Relaxed structures from a DFT study of P on Se's site in free-standing monolayer 1T-SnSe2

They can include metastable forms and reference structures, such as a clean host or a free molecule. Learned potentials proposed many of the starting structures, and made any amorphous part.

A slab (PSe71Sn36, net moment 1 μB), relaxed in HSE06:
108
Lattice="22.9362 0 0 -11.4681 19.8634 0 0 0 19" pbc="T T F"
Se 20.84 1.191 7.647
Se 2.212 1.131 7.723
Se 18.926 4.563 7.811
Se 11.462 17.652 7.937
Se 5.845 1.123 8.038
Se 13.381 1.098 8.03
Se 17.178 1.097 7.958
Se 11.464 4.441 8.048
Se 15.234 4.45 7.987
Se 3.794 17.618 8.031
Se 7.597 17.584 7.953
Se 9.593 1.097 8.058
Se 7.672 4.457 8.072
Se -1.88 7.695 8.108
Se 9.551 7.758 8.101
Se 13.36 7.774 8.071
Se 17.173 7.795 8.055
Se -3.811 11.033 8.137
Se 0.006 10.991 8.146
Se 3.799 10.979 8.145
Se 7.628 11.038 8.124
Se 11.466 11.084 8.124
Se 15.277 11.093 8.134
Se -1.909 14.305 8.125
Se 1.897 14.297 8.106
Se 5.705 14.286 8.08
Se 9.562 14.365 8.106
Se 13.384 14.356 8.129
Se -3.806 17.637 8.106
Se 0.003 17.63 8.076
Se -7.574 17.666 8.101
Se 0.066 4.248 8.182
Se 3.759 4.384 8.195
Se 1.904 7.642 8.186
Se 5.706 7.699 8.152
Se -5.732 14.338 8.156
Sn 0.006 0.205 8.745
Sn 20.763 3.444 9.186
Sn 3.935 0.046 9.544
Sn 17.138 3.314 9.49
Sn 7.61 19.788 9.474
Sn 5.833 3.336 9.642
Sn 9.601 3.314 9.621
Sn 13.378 3.316 9.592
Sn 11.469 6.646 9.637
Sn -3.862 6.69 9.591
Sn 15.268 6.651 9.595
Sn 1.904 16.529 9.634
Sn 5.71 16.528 9.595
Sn -9.551 16.558 9.646
Sn 9.506 16.596 9.63
Sn 3.802 19.839 9.571
Sn -3.771 19.858 9.645
Sn 0.013 19.851 9.619
Sn 0.006 6.544 9.735
Sn 7.663 6.646 9.678
Sn -1.908 9.909 9.697
Sn 1.899 9.884 9.731
Sn 5.725 9.909 9.703
Sn -5.753 9.968 9.683
Sn 9.558 9.96 9.683
Sn 13.37 9.969 9.677
Sn -3.817 13.238 9.708
Sn -0.002 13.216 9.692
Sn 3.809 13.211 9.677
Sn 7.626 13.244 9.669
Sn -7.645 13.278 9.729
Sn 11.457 13.285 9.698
Sn -1.902 16.537 9.667
Sn -5.712 16.56 9.708
Sn 2.038 3.101 9.836
Sn 3.821 6.561 9.766
Se 19.238 2.223 10.939
P 0.533 1.157 11.002
Se 9.476 18.813 11.003
Se 15.341 2.211 11.122
Se -1.994 5.389 11.088
Se 17.203 5.486 11.098
Se 5.713 18.797 11.109
Se 7.757 2.214 11.197
Se 11.526 2.207 11.177
Se 9.592 5.523 11.203
Se 13.397 5.521 11.166
Se -3.841 8.8 11.234
Se 11.479 8.834 11.228
Se 15.279 8.815 11.216
Se 5.719 12.124 11.246
Se 9.553 12.176 11.244
Se 0.014 15.44 11.229
Se 3.813 15.45 11.199
Se 7.609 15.453 11.188
Se 11.403 15.515 11.225
Se -5.705 18.79 11.208
Se -1.879 18.769 11.212
Se 1.918 18.762 11.174
Se 4.123 2.18 11.261
Se 1.874 5.394 11.315
Se 5.803 5.518 11.26
Se -0.027 8.766 11.28
Se 3.814 8.781 11.291
Se 7.66 8.839 11.254
Se -5.741 12.149 11.276
Se -1.908 12.114 11.264
Se 1.904 12.118 11.262
Se 13.367 12.171 11.261
Se -3.804 15.444 11.261
Se -7.621 15.481 11.294
Se -9.487 19.342 11.353

A slab (PSe71Sn36, charge -1), relaxed in r2SCAN+rVV10:
108
Lattice="22.8928 0 0 -11.4464 19.8258 0 0 0 19" pbc="T T F"
Se 1.955 1.076 7.877
Se 5.741 1.102 7.943
Se 17.155 1.103 7.949
Se 20.935 1.078 7.887
Se -0.004 4.46 7.89
Se -0.001 11.017 7.944
Se -1.909 14.318 7.94
Se 1.908 14.318 7.94
Se 5.723 14.315 7.95
Se -7.621 17.609 7.942
Se -3.81 17.622 7.939
Se 0 17.625 7.939
Se 3.811 17.623 7.939
Se 7.623 17.612 7.946
Se 9.541 1.104 7.952
Se 13.35 1.105 7.951
Se 3.777 4.387 7.995
Se 7.62 4.406 7.972
Se 11.445 4.408 7.967
Se 15.271 4.407 7.969
Se 19.113 4.386 7.995
Se -1.915 7.721 7.952
Se 1.916 7.721 7.953
Se 5.717 7.699 7.972
Se 9.536 7.709 7.973
Se 13.356 7.709 7.973
Se 17.173 7.702 7.97
Se -3.819 11.015 7.953
Se 3.817 11.014 7.953
Se 7.632 11.013 7.965
Se 11.447 11.017 7.971
Se 15.261 11.014 7.966
Se -5.723 14.316 7.951
Se 9.544 14.327 7.967
Se 13.35 14.327 7.966
Se 11.446 17.666 7.988
Sn 3.796 0.012 9.497
Sn 7.624 0.001 9.523
Sn 11.447 0.001 9.522
Sn 15.27 0.004 9.522
Sn 19.099 0.013 9.51
Sn 0.001 0.098 9.538
Sn 1.824 3.257 9.543
Sn 5.695 3.291 9.546
Sn 9.531 3.301 9.538
Sn 13.36 3.303 9.536
Sn 17.194 3.295 9.546
Sn -3.795 6.59 9.547
Sn 0.001 6.584 9.514
Sn 7.62 6.602 9.548
Sn 11.446 6.608 9.546
Sn 15.272 6.603 9.547
Sn -5.719 9.909 9.537
Sn -1.906 9.904 9.526
Sn 1.904 9.904 9.526
Sn 5.718 9.908 9.536
Sn 9.538 9.914 9.544
Sn 13.355 9.915 9.545
Sn -7.632 13.225 9.535
Sn -3.816 13.216 9.522
Sn -0.001 13.214 9.513
Sn 3.816 13.217 9.521
Sn 7.633 13.225 9.534
Sn 11.446 13.232 9.545
Sn -5.727 16.528 9.521
Sn -1.91 16.523 9.512
Sn 1.911 16.524 9.511
Sn 5.729 16.528 9.519
Sn -9.542 16.551 9.541
Sn 9.542 16.553 9.544
Sn -1.825 3.257 9.556
Sn 3.794 6.591 9.555
P 0.005 2.199 11.021
Se 3.831 2.177 11.108
Se 7.637 2.202 11.107
Se 11.447 2.2 11.106
Se 15.255 2.204 11.108
Se 19.062 2.184 11.115
Se -1.899 5.53 11.116
Se 1.896 5.528 11.117
Se 5.722 5.503 11.123
Se 9.54 5.506 11.118
Se 13.353 5.506 11.117
Se 17.17 5.506 11.123
Se -3.82 8.816 11.11
Se -0.001 8.812 11.094
Se 3.818 8.819 11.111
Se 7.63 8.813 11.117
Se 11.446 8.812 11.121
Se 15.262 8.813 11.118
Se -5.721 12.118 11.106
Se -1.907 12.119 11.094
Se 1.907 12.119 11.094
Se 5.721 12.118 11.105
Se 9.537 12.117 11.115
Se 13.356 12.117 11.116
Se -7.628 15.417 11.104
Se -3.812 15.42 11.092
Se 0.001 15.421 11.085
Se 3.814 15.421 11.091
Se 7.627 15.416 11.105
Se 11.446 15.425 11.117
Se -9.512 18.725 11.103
Se -5.723 18.724 11.085
Se -1.905 18.722 11.093
Se 1.907 18.723 11.092
Se 5.722 18.725 11.088
Se 9.516 18.723 11.11

A slab (PSe71Sn36, charge -2, net moment 1 μB), relaxed in r2SCAN+rVV10:
108
Lattice="22.8928 0 0 -11.4464 19.8258 0 0 0 19" pbc="T T F"
Se 5.892 1.191 7.589
Se 1.865 1.049 7.741
Se 3.786 4.405 7.731
Se 7.68 4.436 7.731
Se 5.727 7.71 7.739
Se 3.801 11 7.743
Se 5.707 14.29 7.736
Se 11.343 17.445 7.701
Se 9.584 1.117 7.751
Se 13.386 1.12 7.806
Se 17.166 1.128 7.84
Se 11.496 4.425 7.801
Se -0.051 4.466 7.813
Se 1.892 7.74 7.757
Se 9.594 7.74 7.798
Se -0.03 11.015 7.796
Se 7.634 10.986 7.771
Se 9.536 14.232 7.814
Se -1.934 14.312 7.807
Se 1.868 14.323 7.758
Se -7.586 17.606 7.801
Se -3.823 17.601 7.806
Se -0.012 17.617 7.787
Se 3.778 17.627 7.774
Se 7.573 17.585 7.755
Se 20.983 1.146 7.864
Se 15.316 4.4 7.874
Se -1.93 7.723 7.86
Se 13.385 7.743 7.876
Se 17.2 7.712 7.901
Se -3.833 11.013 7.865
Se 11.5 11.049 7.898
Se 15.249 11.063 7.944
Se -5.767 14.31 7.899
Se 19.146 4.362 7.964
Se 13.37 14.494 8.13
Sn 4.022 0.087 9.001
Sn 11.327 19.579 9.075
Sn 7.679 -0.001 9.313
Sn 1.907 3.339 9.314
Sn 9.571 3.315 9.33
Sn 5.754 3.35 9.28
Sn 3.819 6.646 9.313
Sn 7.651 6.624 9.341
Sn 1.904 9.918 9.341
Sn 5.716 9.913 9.324
Sn 3.797 13.208 9.316
Sn 1.89 16.514 9.347
Sn 5.687 16.491 9.319
Sn 11.459 0.004 9.371
Sn 13.383 3.307 9.404
Sn 0.022 6.621 9.402
Sn 11.473 6.618 9.404
Sn -1.913 9.92 9.419
Sn 9.545 9.913 9.395
Sn -3.829 13.232 9.439
Sn -0.016 13.218 9.359
Sn 7.596 13.181 9.351
Sn 9.469 16.416 9.355
Sn -5.758 16.525 9.437
Sn -1.915 16.522 9.374
Sn 3.804 19.812 9.39
Sn 7.578 19.766 9.397
Sn 17.207 3.289 9.486
Sn -3.785 6.607 9.489
Sn 15.285 6.607 9.466
Sn -5.717 9.921 9.473
Sn 13.366 9.927 9.496
Sn 11.439 13.229 9.537
Sn -1.83 3.283 9.589
Sn -7.637 13.254 9.583
Sn -9.566 16.636 9.848
Se 3.91 2.116 10.78
Se 7.651 2.216 10.86
Se 11.449 2.222 10.944
Se 5.728 5.501 10.887
Se 9.55 5.49 10.931
Se 2.007 5.615 10.934
Se 3.846 8.834 10.903
Se 7.606 8.803 10.927
Se 1.901 12.114 10.918
Se 5.696 12.087 10.91
Se 0.003 15.426 10.937
Se 3.781 15.41 10.906
Se 7.531 15.358 10.916
Se 9.423 18.566 10.888
Se -1.927 18.747 10.943
Se -5.775 18.808 10.872
Se 15.255 2.183 10.996
Se 13.344 5.486 11.003
Se -3.798 8.824 11.036
Se 0.025 8.846 10.962
Se 11.432 8.79 11.007
Se -1.885 12.127 10.983
Se 9.464 12.053 10.986
Se -3.787 15.471 10.985
Se 1.894 18.7 10.952
Se 5.662 18.677 10.955
Se 19.067 2.115 11.052
P 0.234 2.688 11.148
Se 17.196 5.49 11.058
Se -1.872 5.581 11.071
Se 15.274 8.807 11.056
Se -5.697 12.087 11.062
Se 13.344 12.087 11.12
Se 11.165 15.312 11.146
Se -7.426 15.36 11.204
Se 0.764 0.57 11.411

A slab (PSe71Sn36, charge -2, net moment 1 μB), relaxed in r2SCAN+rVV10:
108
Lattice="22.8928 0 0 -11.4464 19.8258 0 0 0 19" pbc="T T F"
Se 13.383 14.102 7.479
Se 9.534 14.263 7.533
Se 11.461 10.929 7.621
Se 7.623 10.98 7.631
Se 5.701 14.304 7.59
Se 11.499 17.617 7.558
Se 7.585 17.652 7.561
Se 9.535 7.638 7.726
Se 13.373 7.646 7.74
Se 5.712 7.686 7.747
Se -0.023 11.028 7.738
Se 3.81 11.016 7.677
Se 15.294 10.953 7.695
Se -5.716 14.334 7.734
Se -1.915 14.336 7.726
Se 1.877 14.33 7.68
Se -7.609 17.586 7.713
Se -0.031 17.642 7.73
Se 3.772 17.656 7.663
Se 9.466 1.097 7.829
Se 13.33 1.099 7.755
Se 17.151 1.138 7.755
Se 20.97 1.175 7.807
Se 7.594 4.361 7.841
Se 11.428 4.385 7.782
Se 15.305 4.392 7.808
Se -1.912 7.723 7.839
Se 1.908 7.734 7.784
Se 17.21 7.651 7.812
Se -3.807 11.01 7.764
Se -3.841 17.669 7.794
Se 1.843 1.228 7.865
Se 3.793 4.404 7.892
Se 19.148 4.376 7.929
Se -0.003 4.502 7.895
Se 5.602 1.052 8.016
Sn 13.419 16.248 8.905
Sn 11.433 13.148 9.135
Sn 9.475 16.457 9.077
Sn 11.369 19.742 9.071
Sn 9.542 9.883 9.242
Sn -7.585 13.154 9.243
Sn 3.809 13.225 9.22
Sn 7.604 13.188 9.152
Sn 5.707 16.512 9.17
Sn 11.425 -0.001 9.343
Sn 11.45 6.583 9.33
Sn -5.711 9.891 9.346
Sn 1.913 9.938 9.31
Sn 5.723 9.919 9.258
Sn 13.362 9.87 9.259
Sn -3.817 13.225 9.315
Sn -0.011 13.232 9.286
Sn -1.933 16.532 9.331
Sn 1.889 16.529 9.264
Sn 3.796 19.818 9.299
Sn 7.589 19.802 9.285
Sn 9.526 3.289 9.403
Sn 13.354 3.294 9.359
Sn 17.191 3.291 9.43
Sn -3.79 6.617 9.45
Sn 7.632 6.605 9.35
Sn 15.276 6.583 9.373
Sn 0.021 6.655 9.438
Sn 3.82 6.655 9.389
Sn -1.908 9.932 9.359
Sn -5.741 16.555 9.355
Sn 5.704 3.311 9.508
Sn 1.914 3.38 9.505
Sn -3.86 19.82 9.472
Sn -1.846 3.334 9.586
Sn 3.718 0.029 9.719
Se 11.491 15.463 10.62
Se 7.645 15.353 10.711
Se 9.445 18.512 10.72
Se 5.745 12.14 10.787
Se 13.337 12.122 10.767
Se 1.923 12.166 10.848
Se 9.548 12.159 10.751
Se -7.745 15.397 10.794
Se 3.826 15.414 10.795
Se 5.704 18.674 10.824
Se 11.462 2.187 10.947
Se 15.251 2.153 10.934
Se 9.564 5.529 10.936
Se 13.348 5.514 10.932
Se 11.456 8.814 10.856
Se 15.234 8.812 10.904
Se 0.005 8.897 10.945
Se 3.866 8.901 10.896
Se 7.644 8.868 10.861
Se -5.762 12.126 10.897
Se -1.901 12.143 10.899
Se -3.843 15.388 10.904
Se 0.012 15.416 10.87
Se -1.876 18.722 10.945
Se 1.923 18.702 10.879
Se 19.038 2.092 10.996
Se 7.669 2.21 11.037
Se 17.163 5.505 10.995
Se 5.768 5.598 10.978
Se 1.968 5.71 11.033
Se -3.825 8.861 10.97
Se -1.922 5.63 11.08
Se -5.547 18.566 11.114
Se 3.856 2.419 11.171
P 0.13 2.759 11.242
Se 0.601 0.628 11.521

A slab (PSe71Sn36, charge -2, net moment 1 μB), relaxed in r2SCAN+rVV10:
108
Lattice="22.8928 0 0 -11.4464 19.8258 0 0 0 19" pbc="T T F"
Se 1.947 1.076 7.878
Se 5.747 1.105 7.947
Se 20.943 1.075 7.885
Se -0.001 4.451 7.875
Se -1.923 7.728 7.947
Se 1.923 7.731 7.942
Se 9.549 7.715 7.948
Se 9.534 1.103 7.957
Se 13.365 1.104 7.964
Se 17.147 1.103 7.961
Se 3.78 4.383 7.984
Se 7.62 4.389 7.956
Se 11.45 4.399 7.957
Se 15.277 4.387 7.968
Se 19.114 4.382 7.995
Se 5.706 7.708 7.953
Se 13.35 7.713 7.953
Se 17.191 7.706 7.963
Se -3.815 11.006 7.956
Se 0.001 11.024 7.954
Se 3.815 11.008 7.952
Se 7.631 11.018 7.954
Se 11.448 11.006 7.953
Se 15.267 11.016 7.957
Se -5.73 14.324 7.958
Se -1.894 14.328 7.962
Se 1.896 14.329 7.964
Se 5.731 14.327 7.961
Se 9.532 14.339 7.967
Se 13.361 14.338 7.965
Se -7.625 17.598 7.952
Se -3.807 17.618 7.958
Se 0.002 17.608 7.966
Se 3.811 17.619 7.967
Se 7.621 17.599 7.96
Se 11.445 17.663 7.997
Sn 3.793 0.013 9.509
Sn 7.623 0.002 9.532
Sn 11.446 0.001 9.543
Sn 15.27 0.001 9.545
Sn 19.099 0.011 9.518
Sn 0 0.098 9.543
Sn -1.82 3.255 9.541
Sn 1.823 3.255 9.537
Sn 5.697 3.295 9.538
Sn 9.532 3.302 9.53
Sn 13.362 3.301 9.537
Sn -3.791 6.59 9.547
Sn 0.001 6.584 9.502
Sn 3.794 6.591 9.536
Sn 7.621 6.603 9.528
Sn 11.447 6.607 9.524
Sn 15.274 6.601 9.537
Sn -5.716 9.907 9.532
Sn -1.905 9.906 9.53
Sn 1.906 9.906 9.527
Sn 5.718 9.908 9.526
Sn 9.538 9.913 9.524
Sn 13.356 9.913 9.527
Sn -7.632 13.225 9.535
Sn -3.816 13.217 9.538
Sn 0.001 13.215 9.538
Sn 3.817 13.216 9.538
Sn 7.632 13.225 9.535
Sn 11.446 13.229 9.539
Sn -9.543 16.55 9.55
Sn -5.729 16.528 9.535
Sn -1.91 16.523 9.541
Sn 1.911 16.523 9.545
Sn 5.728 16.526 9.543
Sn 17.198 3.293 9.555
Sn 9.543 16.549 9.554
P 0.003 2.207 11.016
Se 3.827 2.197 11.107
Se 7.634 2.209 11.106
Se 11.445 2.222 11.113
Se 15.255 2.208 11.119
Se 19.07 2.193 11.118
Se -1.9 5.524 11.109
Se 1.906 5.524 11.104
Se 5.712 5.501 11.11
Se 9.55 5.503 11.103
Se 13.34 5.503 11.109
Se 17.183 5.502 11.124
Se -3.821 8.816 11.109
Se 0.002 8.819 11.093
Se 3.821 8.815 11.102
Se 7.633 8.825 11.102
Se 11.445 8.811 11.1
Se 15.261 8.826 11.108
Se -5.737 12.106 11.111
Se -1.897 12.107 11.112
Se 1.897 12.105 11.112
Se 5.737 12.105 11.109
Se 9.527 12.103 11.109
Se 13.365 12.106 11.109
Se -7.631 15.414 11.112
Se -3.817 15.434 11.115
Se -0.002 15.419 11.116
Se 3.816 15.431 11.12
Se 7.63 15.411 11.117
Se 11.448 15.432 11.125
Se -9.524 18.72 11.114
Se -5.719 18.724 11.098
Se -1.923 18.719 11.116
Se 1.917 18.719 11.122
Se 5.717 18.719 11.109
Se 9.525 18.721 11.119

A slab (PSe71Sn36, charge +2, net moment 1 μB), relaxed in HSE06:
108
Lattice="22.9362 0 0 -11.4681 19.8634 0 0 0 19" pbc="T T F"
Se 20.868 1.157 7.678
Se 2.19 1.109 7.754
Se 18.921 4.552 7.792
Se 11.486 17.448 7.863
Se 17.167 1.13 7.994
Se -0.02 4.404 7.973
Se 15.21 4.456 8.014
Se -1.897 7.767 8.045
Se 17.171 7.8 8.04
Se 5.822 1.132 8.1
Se 13.376 1.118 8.124
Se 7.664 4.433 8.126
Se 11.451 4.428 8.113
Se 3.869 4.454 8.087
Se 1.931 7.743 8.089
Se 5.741 7.738 8.12
Se 9.552 7.734 8.107
Se 13.359 7.752 8.076
Se 7.642 11.04 8.103
Se 11.469 11.031 8.078
Se -3.815 11.076 8.12
Se 0.017 11.073 8.122
Se 3.828 11.057 8.125
Se 15.296 11.067 8.103
Se 9.546 14.323 8.055
Se 13.415 14.335 8.077
Se 5.738 14.364 8.12
Se -7.618 17.66 8.142
Se 3.839 17.673 8.133
Se 7.662 17.657 8.068
Se 9.582 1.113 8.161
Se -5.714 14.372 8.156
Se -1.897 14.378 8.165
Se 1.924 14.376 8.153
Se -3.8 17.675 8.178
Se 0.015 17.678 8.175
Sn 0.052 0.035 8.53
Sn 20.804 3.528 9.164
Sn 19.065 0.022 9.493
Sn 17.127 3.366 9.488
Sn 3.926 0.031 9.599
Sn 2.023 3.384 9.607
Sn -3.852 6.731 9.559
Sn 0.01 6.67 9.62
Sn 15.272 6.659 9.609
Sn 11.478 13.207 9.626
Sn -9.522 16.492 9.638
Sn 9.562 16.487 9.599
Sn 7.692 0.013 9.733
Sn 11.483 0.019 9.732
Sn 15.278 0.017 9.667
Sn 5.79 3.335 9.684
Sn 9.577 3.332 9.709
Sn 13.365 3.338 9.662
Sn 7.654 6.641 9.692
Sn 11.465 6.642 9.67
Sn 3.839 6.667 9.684
Sn 5.74 9.95 9.684
Sn 9.555 9.934 9.666
Sn 13.384 9.941 9.658
Sn -5.737 9.975 9.666
Sn -1.9 9.973 9.665
Sn 1.916 9.959 9.682
Sn -7.624 13.242 9.693
Sn 7.64 13.232 9.664
Sn -3.801 13.262 9.721
Sn 0.013 13.265 9.719
Sn 3.825 13.255 9.702
Sn -5.692 16.551 9.743
Sn -1.888 16.567 9.748
Sn 1.918 16.568 9.729
Sn 5.725 16.552 9.688
Se 19.37 2.235 10.939
P -0.001 0.11 11.033
Se -1.944 5.444 11.031
Se 17.249 5.499 11.1
Se 3.853 2.144 11.218
Se 15.385 2.249 11.179
Se 13.411 5.54 11.212
Se 1.879 5.568 11.217
Se -3.821 8.828 11.209
Se -0.013 8.826 11.22
Se 7.65 8.845 11.249
Se 11.478 8.848 11.228
Se 15.305 8.825 11.212
Se 13.38 12.148 11.225
Se 9.567 12.158 11.216
Se 11.473 15.438 11.157
Se 7.674 15.49 11.219
Se 5.824 18.831 11.191
Se 7.658 2.229 11.277
Se 11.511 2.237 11.275
Se 5.72 5.519 11.25
Se 9.569 5.544 11.257
Se 3.822 8.848 11.25
Se -5.729 12.15 11.267
Se -1.9 12.143 11.272
Se 1.922 12.149 11.27
Se 5.749 12.164 11.254
Se -7.657 15.47 11.269
Se -3.805 15.458 11.31
Se 0.023 15.464 11.302
Se 3.849 15.477 11.277
Se -9.615 18.688 11.322
Se 9.602 18.69 11.267
Se -5.767 18.783 11.27
Se -1.894 18.78 11.312
Se 1.958 18.793 11.282

A slab (PSe71Sn36, charge +2, net moment 1 μB), relaxed in HSE06:
108
Lattice="22.9362 0 0 -11.4681 19.8634 0 0 0 19" pbc="T T F"
Se 18.869 4.562 7.542
Se -0.025 4.501 7.606
Se 4.005 4.537 7.682
Se -1.935 7.792 7.734
Se 1.834 0.992 7.832
Se 7.678 4.412 7.845
Se 15.228 4.412 7.803
Se 1.961 7.797 7.751
Se 5.784 7.781 7.821
Se 17.142 7.8 7.784
Se 0.01 11.087 7.833
Se 5.691 1.086 7.907
Se 9.55 1.097 7.888
Se 13.391 1.1 7.879
Se 17.273 1.067 7.885
Se 21.205 1.147 7.873
Se 11.461 4.414 7.864
Se 9.57 7.735 7.871
Se 13.356 7.738 7.857
Se 11.466 11.039 7.931
Se -3.844 11.082 7.86
Se 3.847 11.084 7.863
Se 7.666 11.054 7.905
Se 15.271 11.061 7.903
Se -1.922 14.376 7.905
Se 1.929 14.378 7.905
Se -3.854 17.659 7.945
Se 0.003 17.662 7.908
Se 3.868 17.66 7.943
Se 9.565 14.327 8.005
Se 13.371 14.337 8.019
Se -5.759 14.375 7.965
Se 5.769 14.383 7.957
Se -7.728 17.633 8.093
Se 7.727 17.668 8.089
Se 11.46 17.647 8.294
Sn 20.781 3.597 8.901
Sn 2.106 3.541 9.142
P 0.096 1.481 9.188
Sn 0.016 6.699 9.244
Sn 17.135 3.334 9.324
Sn -3.868 6.726 9.275
Sn 3.868 6.707 9.336
Sn 5.788 3.334 9.396
Sn 9.57 3.319 9.442
Sn 13.358 3.32 9.425
Sn 7.662 6.63 9.417
Sn 11.465 6.615 9.44
Sn 15.269 6.633 9.379
Sn -5.738 9.948 9.426
Sn 5.742 9.944 9.437
Sn -1.908 9.974 9.373
Sn 1.918 9.972 9.381
Sn 0.002 13.264 9.447
Sn 7.668 0.007 9.474
Sn 11.464 0.004 9.457
Sn 15.259 0.005 9.463
Sn 9.557 9.905 9.477
Sn 13.38 9.907 9.473
Sn 3.818 13.249 9.473
Sn 7.623 13.183 9.523
Sn 15.32 13.185 9.533
Sn -3.812 13.252 9.476
Sn -1.902 16.562 9.486
Sn 1.902 16.561 9.486
Sn 3.874 0.011 9.58
Sn 11.472 13.166 9.566
Sn -5.704 16.544 9.567
Sn 5.706 16.537 9.562
Sn 7.574 19.852 9.609
Sn 9.497 16.368 9.677
Sn 13.459 16.373 9.702
Sn 11.466 19.175 10.361
Se -1.907 5.459 10.739
Se 19.302 2.348 10.807
Se 1.892 5.575 10.847
Se 3.756 2.299 10.943
Se 5.705 5.53 10.939
Se 17.252 5.518 10.87
Se -3.8 8.802 10.938
Se -0.006 8.81 10.901
Se 7.628 2.226 11.007
Se 11.482 2.216 11.012
Se 15.338 2.231 10.975
Se 9.553 5.521 11.002
Se 13.404 5.515 10.983
Se 3.804 8.827 10.959
Se 7.635 8.809 11.012
Se 11.473 8.799 11.028
Se 15.317 8.796 10.992
Se -1.898 12.127 11.002
Se 1.9 12.129 11.004
Se 0.002 15.45 11.043
Se -1.905 18.774 11.043
Se 1.907 18.779 11.039
Se -5.694 12.091 11.054
Se 5.706 12.108 11.053
Se 9.54 12.089 11.09
Se 13.402 12.082 11.093
Se -3.789 15.442 11.081
Se 3.798 15.444 11.078
Se -5.703 18.789 11.111
Se 5.684 18.787 11.118
Se -7.563 15.34 11.185
Se 7.577 15.359 11.168
Se 11.475 15.362 11.226
Se -9.3 18.599 11.452
Se 9.289 18.642 11.458

A slab (PSe71Sn36, charge +1, net moment 2 μB), relaxed in HSE06:
108
Lattice="22.9362 0 0 -11.4681 19.8634 0 0 0 19" pbc="T T F"
Se 0 4.486 7.813
Se 3.878 4.44 7.875
Se 19.058 4.44 7.877
Se 5.754 7.738 7.943
Se 17.181 7.738 7.943
Se -1.935 7.762 7.902
Se 1.935 7.761 7.902
Se 0 11.06 7.945
Se 1.874 1.06 8.009
Se 5.714 1.093 8.004
Se 9.551 1.104 8.005
Se 13.385 1.104 8.006
Se 17.223 1.093 8.006
Se 21.062 1.06 8.01
Se 7.653 4.41 7.973
Se 11.468 4.411 7.991
Se 15.283 4.41 7.974
Se 9.562 7.722 7.978
Se 13.373 7.722 7.978
Se 7.652 11.037 7.978
Se 11.468 11.032 7.99
Se 15.283 11.037 7.978
Se -3.836 11.056 7.96
Se 3.835 11.056 7.96
Se 9.559 14.339 8.007
Se 13.377 14.338 8.006
Se -5.744 14.361 7.994
Se -1.916 14.364 7.982
Se 1.916 14.364 7.982
Se 5.744 14.362 7.995
Se 11.468 17.623 8.033
Se -7.667 17.667 8.03
Se -3.834 17.666 8.007
Se 0 17.667 8
Se 3.834 17.666 8.007
Se 7.667 17.668 8.031
Sn -1.959 3.402 9.345
Sn 1.959 3.401 9.342
Sn 0 6.669 9.417
Sn 5.749 3.312 9.526
Sn 17.187 3.312 9.528
Sn 7.65 6.624 9.53
Sn 15.285 6.624 9.53
Sn -3.835 6.656 9.475
Sn 3.834 6.656 9.474
Sn -5.735 9.938 9.527
Sn 5.735 9.938 9.527
Sn 9.556 9.924 9.549
Sn 13.379 9.924 9.549
Sn -1.913 9.957 9.5
Sn 1.913 9.957 9.5
Sn -3.822 13.251 9.542
Sn 0 13.255 9.534
Sn 3.822 13.251 9.542
Sn 7.65 -0.002 9.575
Sn 11.468 0 9.57
Sn 15.287 -0.001 9.575
Sn 19.108 -0.002 9.607
Sn 9.56 3.312 9.557
Sn 13.376 3.312 9.557
Sn 11.468 6.62 9.551
Sn -7.637 13.225 9.556
Sn 7.636 13.225 9.557
Sn 11.468 13.219 9.57
Sn 9.533 16.5 9.601
Sn 13.404 16.499 9.599
Sn -5.728 16.551 9.576
Sn -1.909 16.557 9.561
Sn 1.91 16.557 9.562
Sn 5.728 16.551 9.577
Sn -7.639 19.861 9.604
Sn 11.469 19.682 9.662
P -0.003 2.153 10.723
Se -1.881 5.506 10.991
Se 1.88 5.504 10.99
Se 0 8.818 11.039
Se 7.625 2.217 11.121
Se 11.468 2.21 11.128
Se 15.31 2.217 11.122
Se 3.748 2.255 11.064
Se 19.188 2.256 11.066
Se 5.7 5.52 11.065
Se 9.546 5.518 11.11
Se 13.39 5.518 11.11
Se 17.235 5.521 11.066
Se -3.806 8.819 11.069
Se 3.805 8.818 11.069
Se 7.631 8.82 11.098
Se 11.468 8.821 11.113
Se 15.305 8.82 11.098
Se -5.72 12.124 11.108
Se -1.907 12.135 11.091
Se 1.907 12.135 11.091
Se 5.72 12.124 11.109
Se 9.549 12.123 11.122
Se 13.387 12.124 11.122
Se -7.624 15.418 11.144
Se -3.817 15.446 11.125
Se 0 15.447 11.117
Se 3.817 15.446 11.125
Se 7.624 15.418 11.145
Se 11.468 15.425 11.148
Se -5.73 18.765 11.148
Se -1.911 18.761 11.133
Se 1.911 18.761 11.134
Se 5.73 18.765 11.149
Se -9.519 18.704 11.186
Se 9.52 18.703 11.187
